Relaxed surfaces of SrMnO3 (Pnma)

Miller indices refer to the conventional cell with roughly a = 4.9 Å, b = 5.5 Å, c = 9.3 Å. A slab's termination, or an adsorbate's site, needn't be the most stable one. Unless it was free, the lattice is the bulk crystal's, which may come from another functional.

A (214) slab (32 Mn, 96 O and 32 Sr atoms), relaxed in r2SCAN with the first 56 atoms held:
160
Lattice="12.0218 0 0 -3.9284 12.9132 0 0 0 28.1514" pbc="T T F"
O 2.258 6.82 11.661
O 7.154 0.478 11.782
O 7.117 5.948 11.794
Sr 8.856 10.098 11.806
O 8.088 12.514 11.908
Sr 9.838 6.32 12.328
O 1.276 9.406 12.271
O 6.171 3.065 12.391
O 4.987 7.651 12.536
Sr 1.32 4.395 12.599
O 9.882 1.309 12.657
O -0.859 11.115 13.019
Sr 2.302 0.617 13.121
O 4.041 4.767 13.134
O 4.004 10.237 13.145
Mn -0.357 9.284 13.194
Mn 5.653 9.279 13.199
Mn 4.522 2.962 13.346
Mn 10.533 2.967 13.341
O 8.9 3.895 13.267
O 7.287 8.351 13.273
O 0.161 2.009 13.394
O 0.124 7.479 13.406
Sr 1.863 11.629 13.418
O 5.024 1.132 13.52
Sr 2.845 7.851 13.94
O 6.305 10.937 13.883
O -0.822 4.595 14.003
O -2.006 9.182 14.148
Sr 6.349 5.926 14.211
O 2.889 2.84 14.269
O 4.17 12.645 14.631
Sr 7.331 2.148 14.733
O 9.07 6.298 14.746
Mn -1.34 10.81 14.811
Mn 4.671 10.815 14.806
O -2.989 11.768 14.757
O 1.907 5.426 14.879
O 0.294 9.882 14.885
Sr 10.82 0.247 15.03
O 5.189 3.54 15.006
Mn 3.54 4.498 14.953
Mn 9.551 4.493 14.958
O 5.152 9.01 15.018
O 10.052 2.662 15.132
O -0.688 12.467 15.495
O 4.207 6.126 15.615
Sr 7.873 9.382 15.552
Sr -0.644 7.457 15.823
O 3.022 10.712 15.76
O 7.918 4.371 15.881
O 1.106 1.263 16.243
Sr 0.338 3.678 16.345
O 5.969 0.386 16.369
O 2.077 7.829 16.358
O 6.936 6.957 16.491
O 1.679 3.596 7.502
O 4.964 11.105 7.799
Sr 9.923 0.453 7.949
O 9.45 3.098 8.097
O 2.869 9.427 8.13
O -2.518 9.546 8.119
Mn 8.505 4.592 8.237
O 8.155 6.477 8.158
O 0.936 0.23 8.259
Mn 3.409 10.928 8.41
Mn -2.659 11.284 8.392
O 2.138 12.124 8.367
Mn 2.681 4.431 8.475
O 0.138 5.826 8.488
Sr 7.076 9.038 8.606
O 4.065 3.581 8.736
O 2.861 6.163 8.691
Sr -1.575 7.442 9.029
Sr -0.336 3.483 9.143
O 7.055 4.486 9.38
O 7.652 11.28 9.409
O 8.278 0.487 9.517
Sr 3.318 1.29 9.459
Mn 1.266 6.207 9.746
O 0.974 8.065 9.799
O 5.957 1.719 9.936
Mn 7.675 6.149 9.937
O 5.908 7.157 9.923
Mn 6.663 0.022 10.036
O 10.933 0.965 10.033
O -1.798 11.752 10.031
Mn -3.466 12.822 10.048
O 1.852 4.399 10.058
O 9.308 5.359 10.109
Sr 0.42 10.529 10.106
O 3.339 10.988 10.192
Sr 3.641 8.362 10.328
O 8.253 7.898 10.588
O 1.212 1.486 10.806
Sr 4.99 4.697 10.755
Sr 8.331 2.727 10.869
O 0.963 12.67 11.002
O -0.081 6.108 11.057
O 6.125 9.557 11.357
O -0.958 3.249 11.543
O -1.045 8.713 11.503
Sr 5.424 12.019 11.502
Mn 0.648 7.703 11.618
Mn 6.616 7.728 11.566
Mn 5.505 1.401 11.721
Mn 11.559 1.438 11.741
O 3.86 2.36 11.664
Mn -2.365 12.339 16.411
Mn 3.688 12.376 16.43
Mn 8.546 6.074 16.533
O 5.334 11.416 16.488
Sr 3.769 1.758 16.649
O 10.239 5.064 16.649
Mn 2.577 6.049 16.586
O -1.87 10.528 16.609
O 3.069 4.219 16.794
O 8.231 1.107 17.149
O 9.275 7.669 17.094
Sr 0.863 11.05 17.283
O 7.981 12.291 17.346
Sr 4.204 9.08 17.396
O 0.941 5.879 17.563
Sr 5.553 5.415 17.823
O 5.855 2.789 17.959
Sr 8.774 3.248 18.046
O -0.114 8.418 18.043
Mn 6.459 0.841 18.116
Mn 0.638 0.955 18.103
O 10.992 2.024 18.12
O 7.341 9.378 18.093
O -1.739 12.812 18.118
O 3.286 6.62 18.228
Mn 1.518 7.628 18.215
O 3.237 12.058 18.216
O 8.22 5.712 18.352
Mn 7.927 7.57 18.406
O 4.844 0.377 18.635
O 1.542 2.497 18.742
Sr 5.876 12.487 18.692
O 2.139 9.291 18.771
Sr -2.493 10.294 19.008
Sr -1.253 6.335 19.123
O 5.129 10.196 19.416
Sr 2.118 4.738 19.546
O 6.333 7.613 19.46
Mn 5.784 2.849 19.742
O 9.055 7.951 19.663
Mn 6.513 9.345 19.677
O 7.055 1.653 19.784
Mn -0.169 2.492 19.76
O 0.164 0.633 19.892
Mn 0.689 9.185 19.914
O -0.31 4.231 20.033
O 6.325 4.35 20.022
O 1.038 7.3 19.993
O -0.256 10.679 20.055
Sr 3.199 0.411 20.203
O 4.23 2.672 20.353
O 7.514 10.181 20.649
